Relaxed structures: AlTc on amorphous Al2O3

The learned potential PET-MAD made the oxide and the electrode by melting and quenching. DFT then relaxed the atoms toward forces of 0.1 eV/Å.

A periodic stack of oxide and electrode (Al98O87Tc39), relaxed in r2SCAN:
224
Lattice="10.5 0 0 0 10.5 0 0 0 26.4399" pbc="T T T"
O 7.451 8.818 0.169
Al 9.9 3.565 0.426
O 1.752 6.181 0.603
O 6.892 6.175 0.721
Al 0.108 6.553 0.794
Al 7.189 1.948 0.924
O 8.961 2.13 1.114
O 4.289 1.927 1.212
O 1.183 3.402 1.15
O 6.477 3.544 1.202
O 4.023 4.86 1.155
O 9.775 5.085 1.434
O 2.322 9.757 1.417
Al 4.801 0.12 1.642
O 6.583 0.512 1.686
Al 9.819 0.632 1.67
Al 4.827 3.449 1.881
Al 7.187 9.315 1.922
Al 2.695 5.733 1.967
O 0.132 7.878 1.999
O 5.397 8.863 2.028
O 0.77 1.27 2.343
O 8.905 9.835 2.448
Al 6.895 6.24 2.51
Al 1.706 8.502 2.454
O 2.992 7.349 2.709
O 7.666 7.775 2.79
Al 1.253 3.074 2.939
Al 2.247 0.529 3.06
O 7.704 4.851 3.196
Al 9.441 4.857 3.187
O 4.027 0.253 3.27
O 2.072 4.797 3.345
Al 4.617 7.838 3.261
Al 9.33 8.115 3.274
O 5.387 6.254 3.375
O 5.135 3.637 3.578
O 9.708 6.397 3.849
O 1.454 9.595 3.831
O 7.733 2.246 3.864
O 10.287 3.497 3.946
O 2.268 2.082 4.006
Al 6.842 3.636 4.147
Al 4.765 4.936 4.844
O 4.74 8.68 4.786
O 9.754 0.764 4.906
Al 4.816 10.473 4.908
O 9.716 8.482 5.013
Al 7.932 1.105 5.146
O 6.467 0.257 5.24
Al 2.259 5.366 5.155
Al 0.277 9.857 5.163
O 3.738 6.365 5.309
Al 10.107 2.45 5.464
O 3.358 4 5.59
O 6.333 4.532 5.607
Al 9.907 6.737 5.588
Al 2.723 2.374 5.714
O 0.979 6.155 5.888
O 3.616 0.838 5.972
Al 4.577 7.639 6.241
O 8.579 2.312 6.427
O 1.072 2.673 6.429
O 8.705 5.831 6.453
O 1.261 10.051 6.54
Al 7.065 5.439 7.035
O 5.816 6.742 7.097
O 4.152 9.032 7.237
Al 2.844 10.287 7.304
Al 8.587 1.83 8.194
Al 0.994 3.075 8.357
Tc 0.291 10.119 8.428
Tc 9.461 5.456 8.532
Al 5.62 3.183 8.862
Al 5.253 6.126 8.92
Al 0.331 7.583 8.851
Al 4.44 8.865 9.031
Tc 3.241 4.088 9.28
Tc 2.811 6.659 9.336
Al 6.037 0.556 9.45
Tc 8.46 9.955 9.394
Al 2.919 1.459 9.484
Al 8.17 7.417 9.63
Tc 7.307 4.89 9.661
Tc 0.881 5.251 9.939
Tc 2.057 9.313 9.91
Tc 10.39 1.3 10.064
Al 9.523 3.632 10.31
Tc 7.522 2.213 10.409
Al 10.266 9.2 10.864
Al 6.442 9.041 11.023
Tc 4.163 10.416 11.062
Tc 4.249 7.528 11.18
Tc 1.743 2.997 11.287
Tc 4.652 3.267 11.285
Al 3.09 5.378 11.52
Tc 6.512 6.428 11.496
Tc 1.166 7.299 11.615
Al 8.616 0.327 11.841
Tc 9.141 5.811 11.753
Tc 1.16 0.438 12.17
Al 6.011 1.142 12.189
Al 7.15 3.971 12.315
Tc 8.508 8.129 12.308
Tc 9.852 2.395 12.573
Tc 0.734 4.807 12.615
Al 2.921 8.952 12.75
Al 3.396 1.491 12.825
Tc 5.013 5.488 13.298
Al 2.949 3.976 13.535
Al 5.396 8.064 13.491
Al 0.277 8.848 13.511
Al 7.365 9.793 13.84
Tc 2.694 6.581 13.907
Tc 7.634 1.925 14.042
Al 5.272 2.91 14.021
Tc 1.212 2.311 14.132
Al 9.157 4.372 14.109
Tc 7.679 6.549 14.165
Tc 5.058 0.167 14.48
Tc 9.828 0.491 14.499
Al 0.116 6.507 14.6
Tc 2.185 10.495 14.601
Al 6.817 4.495 15.334
Tc 8.904 8.329 15.358
Al 3.723 8.626 15.538
Al 3.496 1.786 15.704
Tc 5.046 6.474 15.712
Al 1.04 4.257 15.794
Tc 3.756 4.283 15.836
Tc 1.189 8.75 15.911
Al 8.977 2.631 16.008
Al 6.269 8.669 16.001
Tc 7.681 0.223 16.198
Tc 6.023 2.472 16.495
Tc 0.846 1.434 16.633
Al 2.499 6.489 16.608
Tc 9.206 5.145 16.713
Al 7.252 6.539 16.938
Al 5.242 0.223 17.335
Al 10.426 7.135 17.349
Al 9.987 9.864 17.358
Al 2.572 10.328 17.433
Al 2.645 3.006 17.812
Al 5.088 4.77 17.892
Tc 8.585 1.267 18.018
Tc 7.432 3.62 17.965
Al 10.351 3.225 18.101
Al 3.126 6.685 19.109
Al 9.24 5.248 19.389
O 2.691 3.413 19.486
O 4.654 5.623 19.537
O 3.906 8.206 19.585
Al 5.372 9.175 19.699
O 7.96 2.317 19.916
O 10.349 3.665 19.936
O 6.575 7.706 19.91
O 7.589 5.045 19.97
O 6.905 10.134 20.011
Al 6.215 6.016 20.318
O 9.676 8.655 20.3
Al 7.967 8.737 20.36
O 1.907 7.211 20.46
Al 1.607 3.081 20.746
Al 7.02 1.169 20.808
O 0.557 1.52 20.853
O 9.908 6.006 20.916
Al 9.445 2.241 20.967
Al 0.269 7.533 21.008
Al 3.215 8.348 21.233
O 4.677 9.499 21.481
O 5.612 1.538 21.734
O 8.535 0.812 21.803
Al 1.496 0.687 22.022
O 2.64 2.007 21.96
O 1.641 4.55 22.01
O 2.008 9.492 21.963
Al 10.395 4.897 22.169
O 6.195 6.034 22.239
O 7.699 8.568 22.164
O 9.713 3.288 22.411
Al 4.247 2.291 22.492
O 3.443 7.093 22.544
O 4.406 4.063 22.699
Al 3.045 5.33 22.761
O 0.252 7.628 22.904
Al 6.528 7.592 23.042
Al 8.365 10.023 22.985
Al 5.217 10.253 23.011
Al 6.011 4.591 23.304
O 7.242 3.348 23.456
Al 1.159 9.031 23.491
O 0.628 0.264 23.552
O 6.844 0.107 23.66
O 9.615 5.371 23.711
O 5.22 8.555 23.814
O 4.407 1.168 23.916
Al 9.068 3.573 24.077
Al 9.361 7.099 24.117
Al 7.176 1.728 24.219
O 9.209 9.094 24.229
Al 3.731 7.53 24.358
O 8.905 1.658 24.476
O 3.037 5.751 24.483
O 7.456 7.062 24.479
O 2.387 8.79 24.8
Al 0.029 1.106 25.041
O 5.726 4.765 25.077
O 0.289 2.992 25.302
O 3.502 3.248 25.54
Al 4.53 1.662 25.724
O 1.805 1.037 25.765
O 6.351 1.867 25.751
O 8.519 4.069 25.771
Al 4.06 5.123 25.774
O 4.701 7.036 25.812
O 9.832 7.359 25.875
Al 6.432 7.458 25.969
Al 9.087 9.004 25.976
Al 1.914 2.779 26.107
Al 2.637 10.011 26.146
Al 6.974 4.628 26.329
O 4.33 10.426 26.292
O 9.992 10.446 26.418

A periodic stack of oxide and electrode (Al98O87Tc39), relaxed in r2SCAN:
224
Lattice="10.5 0 0 0 10.5 0 0 0 27.3627" pbc="T T T"
O 1.57 2.127 0.016
Al 2.931 5.981 0.148
O 6.317 3.395 0.348
Al 0.526 0.574 0.436
O 9.127 4.363 0.408
O 3.574 4.189 0.472
O 6.348 5.87 0.543
Al 5.927 1.71 0.649
O 4.16 1.387 0.717
Al 3.688 10.152 0.825
O 1.875 9.914 0.858
O 1.238 5.994 0.966
Al 2.981 2.662 1.061
Al 5.742 7.524 1.131
Al 1.244 7.921 1.107
Al 7.479 4.612 1.173
O 9.935 8.159 1.208
Al 10.278 5.191 1.491
O 4.061 6.737 1.475
O 5.052 9.37 1.621
O 10.328 1.179 1.932
O 6.446 1.194 2.236
O 8.889 6.064 2.188
O 6.772 7.807 2.514
O 8.356 9.716 2.495
Al 8.651 7.918 2.621
O 2.429 2.417 2.719
Al 6.536 9.862 2.718
O 7.615 3.952 2.794
O 0.355 4.133 2.764
O 1.958 7.838 2.789
Al 0.658 2.406 2.913
Al 3.395 6.622 3.158
Al 9.448 0.353 3.405
Al 6.84 2.506 3.491
O 2.78 5.028 3.727
Al 8.316 5.527 3.839
O 4.97 2.858 3.943
O 8.119 1.332 4.14
Al 3.17 3.174 4.218
O 0.158 1.498 4.299
O 8.464 7.338 4.268
Al 1.29 8.454 4.32
Al 0.986 4.986 4.373
O 6.582 5.728 4.405
O 4.404 7.328 4.44
O 6.392 9.446 4.435
O 10.318 9.454 4.406
Al 6.595 7.572 4.506
O 9.662 4.92 4.861
O 1.105 6.76 5.039
O 1.563 3.463 5.236
O 6.986 3.083 5.306
O 2.452 9.302 5.325
O 3.523 1.668 5.615
Al 5.169 2.35 5.695
Al 6.394 4.688 5.756
Al 3.721 8.142 5.847
Al 8.024 1.654 5.92
Al 0.523 2.118 5.881
Al 6.524 9.649 6.244
Al 10.009 9.744 6.193
O 6.716 7.802 6.35
O 8.375 10.379 6.381
O 6.25 1.132 6.531
O 9.437 2.742 6.464
O 4.928 3.993 6.464
O 4.702 9.479 6.451
Al 3.365 0.179 6.628
Al 9.305 4.553 6.562
O 0.652 0.558 6.777
O 7.674 5.208 6.836
Al 0.994 6.942 6.826
O 2.704 7.388 7.168
O 10.459 8.352 7.178
O 0.07 5.517 7.423
Al 7.056 6.71 7.793
Al 4.839 4.321 8.233
Al 6.035 1.335 8.437
Al 1.33 0.231 8.502
Al 3.209 8.108 8.836
Al 9.999 8.529 9.065
Al 9.979 5.432 9.232
Tc 8.017 10.301 9.29
Tc 3.806 0.19 9.393
Al 5.988 8.646 9.432
Al 10.371 2.833 9.648
Tc 4.913 6.288 9.728
Al 2.851 4.25 9.892
Tc 8.136 6.988 10.005
Al 6.803 4.658 10.064
Tc 4.896 2.695 10.225
Tc 7.868 2.35 10.27
Tc 2.134 1.722 10.37
Tc 10.103 0.37 10.572
Tc 1.561 9.135 10.615
Tc 6.15 0.356 10.84
Al 2.605 6.648 10.953
Tc 10.404 7.062 11.248
Tc 0.892 4.761 11.333
Al 4.135 8.995 11.422
Al 8.294 9.018 11.477
Al 8.755 4.716 11.685
Al 6.329 7.108 11.738
Al 4.573 4.779 11.918
Al 0.175 2.483 12.243
Tc 8.442 1.045 12.309
Tc 2.88 2.817 12.435
Tc 6.371 2.901 12.478
Al 1.907 0.317 12.631
Al 4.588 1.032 13.013
Tc 10.375 9.358 12.979
Tc 6.258 9.51 12.983
Tc 4.246 7.017 13.111
Tc 8.521 7.009 13.112
Al 1.8 7.807 13.222
Tc 6.6 5.14 13.519
Tc 10.416 5.059 13.731
Tc 2.53 5.166 13.673
Tc 8.795 3.13 13.961
Al 7.041 1.086 14.333
Al 10.1 0.922 14.483
Al 4.188 3.328 14.531
Al 8.415 9.243 14.52
Al 4.215 9.261 14.517
Al 6.408 7.517 14.606
Al 1.398 3.094 14.746
Tc 2.82 1.077 15.011
Tc 10.271 7.363 14.965
Tc 4.879 5.636 15.346
Al 8.382 5.467 15.394
Al 1.489 9.397 15.462
Tc 6.558 3.432 15.563
Tc 2.903 7.232 15.63
Tc 5.191 1.322 15.954
Al 1.153 5.407 16.148
Tc 9.79 3.371 16.24
Tc 6.536 9.615 16.204
Tc 0.664 1.349 16.745
Al 8.039 1.271 16.81
Tc 9.793 9.782 16.758
Al 8.266 7.74 16.931
Tc 5.285 7.531 16.971
Tc 3.852 9.745 17.008
Al 6.547 5.464 17.442
Tc 3.127 1.407 17.486
Tc 0.455 7.574 17.634
Al 5.407 2.89 17.946
Tc 8.027 3.569 17.981
Al 9.634 5.514 18.018
Al 2.892 7.577 18.146
Al 5.924 0.295 18.41
Al 1.475 9.916 18.358
Al 10.125 2.452 18.856
Al 8.906 10.453 19.057
Al 5.11 6.55 19.529
Tc 7.382 2.08 19.596
O 3.649 7.551 19.807
O 1.877 10.168 20.124
Al 0.801 6.706 20.239
O 0.495 2.312 20.472
O 4.521 5.099 20.533
O 6.593 6.378 20.555
O 9.792 10.065 20.683
Al 2.972 8.891 20.77
O 1.619 5.177 20.85
O 6.514 3.035 21.147
Al 0.748 0.66 21.197
O 9.63 7.043 21.217
Al 6.051 4.74 21.444
Al 0.864 3.693 21.524
Al 7.887 6.762 21.647
O 1.746 7.792 21.593
Al 3.248 4.758 21.677
O 4.339 9.27 21.739
Al 9.609 8.73 21.789
O 2.482 3.202 22.146
O 7.048 0.724 22.403
O 7.89 8.428 22.387
O 1.999 0.464 22.579
Al 5.917 2.239 22.672
O 7.305 5.441 22.681
O 10.096 1.218 22.821
O 10.394 4.264 22.803
O 5.013 3.972 22.854
O 3.298 5.807 23.177
Al 2.299 7.255 23.184
O 4.471 1.217 23.319
Al 8.459 1.483 23.305
O 10.394 9.168 23.282
Al 7.162 9.726 23.323
Al 4.245 9.879 23.302
Al 2.847 2.016 23.412
O 7.36 2.795 23.734
Al 0.745 0.24 23.861
O 3.136 8.588 24.103
Al 7.339 4.507 24.168
Al 0.017 5.18 24.212
O 0.839 6.781 24.179
O 5.747 9.454 24.348
Al 4.257 4.782 24.416
O 8.238 0.075 24.516
O 1.571 1.588 24.686
O 3.264 3.337 24.819
Al 0.005 8.26 24.779
O 8.858 4.969 24.951
O 5.934 4.643 25.224
O 1.085 9.596 25.379
Al 1.822 2.918 25.747
O 0.669 4.251 25.66
O 9.252 7.831 25.807
Al 2.659 8.867 25.792
O 9.161 2.246 25.869
O 3.96 5.769 26.04
Al 8.328 0.808 26.112
Al 5.875 9.62 26.139
Al 9.495 3.864 26.165
O 4.109 9.642 26.496
O 6.615 0.696 26.687
Al 5.276 4.755 26.921
O 2.247 7.654 26.971
O 9.457 10.367 27.098
O 6.9 8.541 27.165
Al 8.808 8.666 27.219

A periodic stack of oxide and electrode (Al98O87Tc39), relaxed in r2SCAN:
224
Lattice="10.5 0 0 0 10.5 0 0 0 27.6511" pbc="T T T"
O 6.928 4.064 0.097
O 10.327 7.453 0.085
Al 5.929 8.701 0.349
O 6.036 10.429 0.272
Al 5.242 4.146 0.357
O 0.53 1.766 0.545
Al 0.712 3.546 0.767
Al 2.536 5.495 0.781
O 7.652 8.227 0.759
Al 5.851 1.404 1.087
O 4.407 8.424 1.17
O 0.606 9.674 1.186
Al 8.007 3.689 1.39
O 2.346 3.83 1.511
O 9.756 4.036 1.658
O 7.5 1.948 1.769
O 1.78 6.67 1.867
Al 0.442 7.918 1.851
Al 0.909 0.744 1.99
O 4.942 4.307 2.123
O 4.846 1.667 2.547
Al 3.551 3.068 2.591
O 9.414 7.072 2.572
Al 7.824 7.927 2.59
O 2.414 1.27 2.698
O 7.683 4.877 2.652
O 6.184 7.176 2.66
Al 4.575 8.002 2.837
Al 8.253 0.891 2.998
O 10.029 0.943 3.047
Al 6.041 5.41 3.011
O 7.759 9.675 3.15
Al 9.478 5.313 3.189
Al 3.829 0.588 3.522
O 3.745 6.672 3.633
Al 1.932 6.553 3.732
O 1.066 8.18 3.726
O 0.726 5.179 3.829
O 4.364 9.447 3.915
O 3.201 3.716 4.22
O 8.218 1.459 4.703
O 5.896 5.469 4.741
O 7.756 7.654 4.81
Al 10.136 1.115 4.852
O 8.761 5.119 4.938
O 0.15 2.833 5.042
Al 7.849 9.372 4.976
O 3.882 1.299 5.116
Al 1.564 4.093 5.135
O 1.268 0.247 5.235
Al 0.592 9.069 5.19
O 9.509 9.858 5.302
Al 4.285 6.161 5.436
O 2.407 6.01 5.547
Al 7.37 6.108 5.538
Al 4.141 3.05 5.648
O 6.474 10.218 5.728
Al 4.867 9.368 5.759
Al 9.572 3.936 5.948
O 4.872 7.678 6.041
O 5.907 2.747 6.106
Al 7.203 1.497 6.222
Al 2.514 0.906 6.302
O 2.458 2.806 6.434
O 4.406 4.68 6.61
O 0.477 4.83 6.603
O 0.909 8.093 6.596
O 8.588 2.872 6.922
O 3.663 10.088 6.921
Al 1.368 6.41 6.984
O 7.09 5.538 7.229
Al 5.997 4.081 7.331
Al 2.167 2.885 8.253
Tc 0.616 9.085 8.516
Al 9.051 2.865 8.669
Al 3.57 10.33 8.696
Al 7.064 0.733 8.876
Tc 4.021 4.619 9.002
Tc 0.806 4.912 8.976
Tc 0.863 0.871 9.132
Al 4.861 2.304 9.101
Al 6.863 5.736 9.121
Al 9.862 6.91 9.22
Al 6.252 8.268 9.446
Tc 8.856 9.271 9.352
Al 2.162 7.138 9.755
Tc 6.96 3.241 10.17
Tc 9.209 0.866 10.389
Tc 5.173 0.405 10.624
Al 8.853 4.729 10.611
Tc 2.818 2 10.687
Al 0.461 3.106 10.7
Tc 2.176 9.85 10.707
Tc 4.67 6.156 10.755
Al 2.519 4.712 11.079
Al 4.299 8.627 11.155
Tc 0.194 8.751 11.311
Tc 8.526 7.34 11.392
Al 7.188 9.563 11.431
Tc 0.308 6.01 11.491
Al 4.862 3.459 11.574
Tc 6.689 5.806 11.91
Al 7.231 1.532 12.007
Al 0.713 0.965 12.282
Tc 2.494 7.107 12.331
Al 3.625 0.436 12.639
Tc 9.448 2.949 12.666
Tc 9.15 10.074 12.924
Tc 2.388 2.824 13.042
Tc 6.838 3.665 13.415
Al 8.959 5.486 13.415
Al 4.857 7.361 13.45
Tc 3.962 4.915 13.54
Tc 1.168 5.013 13.535
Al 7.481 8.078 13.582
Al 1.805 9.317 13.559
Tc 6.072 10.33 13.677
Tc 10.317 7.804 13.813
Al 4.796 2.218 14.155
Al 8.209 1.468 14.489
Tc 6.57 5.872 14.55
Tc 4.165 9.444 14.801
Al 0.333 2.735 14.925
Al 2.381 6.967 14.853
Tc 2.653 1.101 15.217
Al 0.247 0.014 15.431
Tc 8.445 9.525 15.479
Tc 8.207 3.898 15.62
Tc 0.021 5.601 15.622
Al 2.644 4.271 15.715
Tc 5.502 3.934 15.796
Tc 8.398 6.979 15.82
Tc 6.095 0.919 16.069
Tc 4.576 6.673 16.148
Al 6.193 8.626 16.181
Al 10.462 8.193 16.644
Tc 2.336 8.921 16.559
Tc 9.155 1.763 16.847
Tc 3.743 2.363 16.958
Al 6.798 5.628 17.29
Al 1.261 1.48 17.429
Tc 0.298 3.986 17.351
Al 1.868 6.311 17.418
Al 4.167 10.413 17.359
Al 7.677 0.006 17.749
Al 6.781 2.827 17.737
Al 4.273 4.897 17.849
Al 9.35 5.97 18.326
Al 3.845 7.814 18.311
Tc 2.208 3.861 18.57
Al 9.081 3.176 18.907
O 3.716 7.655 20.19
O 2.045 4.819 20.581
O 5.434 10.108 20.594
O 9.039 2.961 20.708
Al 2.357 6.545 20.727
Al 7.485 3.702 21.022
O 0.904 7.531 20.998
Al 8.992 6.682 21.093
O 6.04 2.595 21.196
Al 4.221 9.072 21.213
O 1.001 2.161 21.326
O 7.556 5.517 21.261
O 2.642 10.019 21.283
Al 6.267 0.799 21.504
Al 1.071 9.186 21.508
O 10.312 10.397 21.452
O 8.374 8.22 21.611
Al 9.786 1.673 21.702
O 8.004 0.744 21.821
O 3.372 2.569 21.775
Al 1.87 3.618 21.783
Al 2.333 1.126 21.926
Al 4.837 3.383 22.227
Al 8.815 9.723 22.22
O 4.95 5.171 22.282
O 2.589 6.512 22.578
Al 6.671 5.434 22.77
O 9.802 6.27 22.818
O 4.537 8.447 22.887
O 7.324 3.786 23.001
O 5.489 0.585 23.115
Al 0.948 7.013 23.15
O 0.995 8.775 23.245
Al 4.251 6.635 23.278
O 9.898 2.387 23.393
O 1.754 0.84 23.578
O 1.839 3.791 23.574
O 6.23 6.634 23.929
O 9.256 10.002 23.945
O 4.782 3.191 24.043
Al 8.477 3.086 24.188
Al 4.943 9.678 24.315
Al 1.058 2.292 24.441
Al 0.548 10.117 24.381
Al 5.709 1.727 24.458
Al 9.435 6.03 24.591
Al 3.27 4.024 24.677
O 7.462 1.693 24.904
O 3.804 5.751 24.851
O 0.619 6.502 24.925
O 6.703 9.37 24.899
O 8.97 4.468 25.079
Al 6.832 7.621 25.229
Al 8.137 10.498 25.228
O 4.639 0.722 25.403
O 3.919 8.615 25.414
O 0.24 1.166 25.54
O 8.516 7.298 25.617
O 2.587 2.758 25.719
O 0.987 9.289 25.911
Al 4.125 6.811 26.314
Al 2.625 9.082 26.531
Al 3.575 1.516 26.581
Al 0.903 6.608 26.642
O 5.798 7.42 26.644
O 9.037 10.001 26.699
O 2.505 7.302 26.99
Al 0.447 0.217 27.061
O 2.574 0.223 27.19
Al 8.91 8.282 27.165
O 1.143 4.987 27.347
O 4.08 5.375 27.487
O 4.73 2.439 27.647

A periodic stack of oxide and electrode (Al98O87Tc39), relaxed in r2SCAN:
224
Lattice="10.5 0 0 0 10.5 0 0 0 27.5056" pbc="T T T"
O 2.363 0.99 0.046
Al 1.6 7.956 0.141
O 8.081 9.421 0.085
Al 9.302 5.085 0.411
O 5.793 7.469 0.377
O 7.507 1.546 0.531
O 5.107 10.454 0.521
Al 2.166 5.309 0.603
Al 4.562 8.748 0.707
Al 9.834 9.522 0.841
Al 6.88 10.456 0.85
Al 3.911 1.284 0.937
O 8.36 6.426 0.855
O 8.583 3.55 0.965
O 0.448 4.825 0.999
O 10.11 0.797 1.066
Al 6.599 3.132 1.359
O 1.185 9.301 1.352
O 4.869 2.635 1.511
O 2.237 6.899 1.486
Al 6.835 6.488 1.621
Al 1.359 0.545 1.711
Al 9.057 2.06 1.858
O 6.068 4.862 1.881
O 2.617 4.352 2.173
O 2.914 1.179 2.42
O 3.982 8.859 2.37
O 9.338 8.982 2.399
O 6.673 9.829 2.538
Al 4.389 4.556 2.602
Al 0.863 4.211 2.669
O 0.104 2.568 2.787
O 7.527 2.252 2.891
Al 2.974 7.461 2.956
O 4.279 6.286 3.231
O 7.001 7.321 3.206
O 0.813 0.13 3.524
Al 0.253 8.945 3.527
Al 7.971 8.916 3.541
Al 5.12 9.666 3.521
Al 3.687 2.042 3.782
O 5.029 0.865 4.034
O 0.182 4.95 4.034
O 4.582 3.555 4.062
O 1.667 7.925 4.095
Al 6.742 1.474 4.273
Al 0.692 1.707 4.277
Al 5.601 6.923 4.285
O 2.208 2.56 4.667
O 9.392 8.524 4.654
O 7.728 0.045 4.783
O 5.123 8.499 4.764
O 5.987 5.555 5.269
O 10.069 1.584 5.572
O 6.59 2.589 5.621
Al 10.214 4.966 5.69
O 2.513 5.67 5.677
Al 5.312 3.915 5.762
Al 1.668 7.161 5.79
Al 2.393 3.948 5.986
Al 8.88 0.391 6.079
O 8.585 4.509 6.197
O 0.003 6.655 6.222
Al 9.301 7.944 6.308
Al 7.251 5.704 6.529
O 0.702 3.762 6.588
O 7.759 7.311 6.611
O 3.902 3.482 6.707
Al 7.632 3.132 6.997
O 1.851 8.524 6.961
O 9.724 9.584 6.951
O 1.493 1.034 7.205
O 6.355 4.394 7.332
O 8.506 1.593 7.372
Al 0.117 2.234 7.373
Al 0.839 9.937 7.699
Al 2.223 8.175 8.734
Al 2.41 1.441 8.808
Tc 3.772 3.559 8.983
Al 2.578 5.726 8.972
Al 8.13 1.62 9.296
Tc 6.869 4.025 9.385
Al 5.505 1.627 9.512
Al 8.746 6.088 9.47
Al 1.322 3.759 9.809
Al 4.918 5.894 9.866
Al 4.021 9.981 10.116
Tc 0.016 1.615 10.221
Al 9.23 8.671 10.206
Tc 1.295 9.999 10.229
Tc 0.649 6.702 10.389
Tc 6.777 7.527 10.496
Tc 9.308 3.812 10.601
Tc 6.81 10.043 10.626
Tc 3.026 7.657 11.105
Al 5.035 3.587 11.159
Tc 2.761 1.953 11.371
Tc 2.932 4.979 11.542
Tc 7.122 5.321 11.606
Al 8.829 0.38 11.843
Tc 7.233 2.444 11.793
Tc 9.401 6.412 12.078
Al 5.171 8.771 12.147
Al 5.081 1.094 12.252
Tc 0.599 8.617 12.283
Tc 2.859 10.124 12.541
Al 1.002 3.492 12.601
Tc 5.01 6.094 12.604
Al 0.633 0.887 12.726
Al 7.95 8.409 12.671
Al 1.254 6.153 13.023
Tc 8.983 4.085 13.08
Al 3.865 3.556 13.45
Al 3.139 7.75 13.699
Tc 6.831 10.388 13.746
Al 6.408 4.068 13.761
Al 8.149 2.019 14.268
Tc 7.737 6.227 14.306
Tc 9.523 10.223 14.266
Tc 10.02 7.816 14.366
Tc 4.348 10.129 14.406
Al 2.381 1.717 14.515
Al 5.734 7.892 14.472
Tc 5.601 1.987 14.932
Tc 1.737 9.577 14.907
Tc 10.43 2.842 15.045
Tc 2.011 4.457 15.011
Al 10.094 5.397 15.069
Al 4.419 5.802 15.276
Al 7.909 8.651 15.526
Tc 1.55 7.037 15.817
Tc 7.998 4.18 15.852
Tc 4.015 3.289 16.131
Al 0.444 0.721 16.32
Tc 3.781 8.277 16.265
Al 5.782 10.078 16.519
Tc 8.122 0.638 16.616
Tc 3.473 0.819 16.654
Tc 6.287 7.007 16.805
Tc 10.052 8.998 16.924
Al 8.724 6.485 17.135
Al 1.765 2.768 17.177
Al 6.067 4.562 17.304
Tc 0.145 4.653 17.412
Al 2.625 5.362 17.48
Al 6.051 2.013 17.606
Al 9.138 2.664 17.613
Al 1.964 9.493 17.665
Al 7.309 8.868 18.251
Al 0.671 7.256 18.363
Tc 4.524 8.639 18.377
Tc 4.138 3.571 18.586
Tc 9.226 10.438 18.604
Al 4.806 6.152 18.837
O 9.611 6.187 18.773
Al 3.92 0.58 19.071
Al 0.391 3.528 19.61
O 0.714 7.547 20.254
Al 9.91 6.323 20.499
O 3.088 3.65 20.614
O 3.063 0.77 20.65
O 0.638 2.162 20.786
O 0.451 4.9 20.783
O 9.302 10.485 20.816
Al 4.888 4.427 21.051
O 6.589 5.33 21.108
Al 9.572 1.613 21.514
Al 2.338 2.243 21.477
O 8.482 2.954 21.495
O 8.685 7.316 21.465
Al 2.147 4.95 21.601
Al 1.414 7.968 21.799
O 3.825 5.729 21.903
Al 9.082 9.095 21.865
Al 7.221 3.928 22.115
O 3.034 8.654 22.088
Al 3.539 10.405 22.084
Al 7.158 6.583 22.176
O 5.592 3.299 22.267
O 1.449 6.369 22.581
O 1.85 3.554 22.692
O 0.189 8.864 22.723
Al 4.083 7.249 22.776
O 5.858 7.663 22.783
O 5.026 10.319 22.931
O 3.116 1.461 23.023
O 7.893 9.558 23.067
O 9.691 1.304 23.292
O 7.756 5.333 23.358
Al 6.254 9.326 23.704
Al 0.919 5.551 24.07
Al 4.915 1.204 24.21
Al 2.7 3.061 24.162
O 10.155 4.324 24.161
Al 8.407 0.474 24.378
O 3.374 7.391 24.449
Al 10.234 2.572 24.464
Al 0.2 8.678 24.521
O 6.624 0.631 24.598
O 10.274 6.863 24.639
O 2.41 4.801 24.687
Al 8.831 5.607 24.786
O 4.342 2.832 24.972
O 1.388 2.099 25.06
O 1.627 9.494 25.225
O 9.28 9.543 25.162
O 3.789 0.24 25.285
O 5.503 8.637 25.27
Al 3.608 8.952 25.347
O 8.899 1.968 25.512
O 5.102 5.74 25.606
O 7.777 7.055 25.609
Al 3.246 5.974 25.687
Al 2.128 0.651 25.813
Al 6.066 7.142 26.063
Al 4.922 4.026 26.218
O 8.816 4.607 26.27
Al 8.737 8.321 26.38
O 1.817 6.445 26.642
Al 8.063 2.931 26.727
O 6.392 3.49 26.942
O 3.516 4.64 27.122
O 3.286 8.541 27.056
O 10.327 8.226 27.154
